Relaxed crystal structures

RaBa (R-3m), relaxed in r2SCAN:
{"group": "R-3m", "cell": {"a": 4.64, "c": 22.684}, "sites": [["Ba", "3a", 0, 0, 0], ["Ra", "3b", 0, 0, 0.5]]}

RaBa (Fd-3m), relaxed in r2SCAN:
{"group": "Fd-3m", "origin": 1, "cell": {"a": 10.323}, "sites": [["Ba", "8a", 0, 0, 0], ["Ra", "8b", 0.5, 0.5, 0.5]]}

RaBa (P-6m2), relaxed in r2SCAN:
{"group": "P-6m2", "cell": {"a": 4.604, "c": 7.585}, "sites": [["Ba", "1a", 0, 0, 0], ["Ra", "1d", "1/3", "2/3", 0.5]]}

BaSr (Cmmm), relaxed in r2SCAN:
{"group": "Cmmm", "cell": {"a": 4.995, "b": 6.926, "c": 6.932}, "sites": [["Ba", "2a", 0, 0, 0], ["Sr", "2c", 0.5, 0, 0.5]]}

BaSr (Fd-3m), relaxed in r2SCAN:
{"group": "Fd-3m", "origin": 1, "cell": {"a": 9.879}, "sites": [["Ba", "8a", 0, 0, 0], ["Sr", "8b", 0.5, 0.5, 0.5]]}
